Relaxed structures: Fm-3m Li2S(110) on I4mm BaSrTi2O6(100) [perovskite (110)]

2 cells of Li2S(110) on 1 of BaSrTi2O6(100), with [001] along [010]; the film is strained by −0.9% and −1.5% in the plane and +0.6% along its normal. The learned potential PET-MAD placed the film on the substrate, for up to three pairs of terminations. DFT then relaxed up to 6 Å on each side of the interface, with the rest of the substrate held and the rest of the film rigid, and the same atoms of each slab alone.

The strained slab of Fm-3m Li2S(110) alone (36 Li and 18 S atoms), relaxed in r2SCAN+rVV10:
54
Lattice="5.5771 0 0 0 7.928 0 0 0 30.24" pbc="T T F"
S 4.55 3.836 7.102
S 4.55 7.8 7.102
Li 0.24 1.854 7.165
Li 3.282 1.854 7.165
Li 0.24 5.818 7.165
Li 3.282 5.818 7.165
S 1.762 1.854 9.052
Li 0.348 3.836 9.083
Li 3.175 3.836 9.084
S 1.762 5.818 9.052
Li 0.348 7.8 9.083
Li 3.175 7.8 9.084
Li 0.373 1.854 11.094
Li 3.153 1.854 11.094
S 4.551 3.836 11.109
Li 0.373 5.818 11.094
Li 3.153 5.818 11.094
S 4.551 7.8 11.109
S 1.764 1.854 13.107
Li 0.367 3.836 13.108
Li 3.161 3.836 13.108
S 1.764 5.818 13.107
Li 0.367 7.8 13.108
Li 3.161 7.8 13.108
Li 0.372 1.854 15.12
Li 3.156 1.854 15.12
S 4.553 3.836 15.12
Li 0.372 5.818 15.12
Li 3.156 5.818 15.12
S 4.553 7.8 15.12
S 1.764 1.854 17.132
Li 0.367 3.836 17.133
Li 3.161 3.836 17.133
S 1.764 5.818 17.132
Li 0.367 7.8 17.133
Li 3.161 7.8 17.133
Li 0.37 1.854 19.133
Li 3.156 1.854 19.133
S 4.552 3.836 19.117
Li 0.37 5.818 19.133
Li 3.156 5.818 19.133
S 4.552 7.8 19.117
Li 0.342 3.835 21.135
Li 3.175 3.835 21.131
Li 0.342 7.799 21.135
Li 3.175 7.799 21.131
S 1.761 1.854 21.169
S 1.761 5.818 21.169
Li 0.228 1.854 23.05
Li 3.291 1.855 23.049
Li 0.228 5.818 23.05
Li 3.291 5.819 23.049
S 4.549 3.835 23.122
S 4.549 7.799 23.122
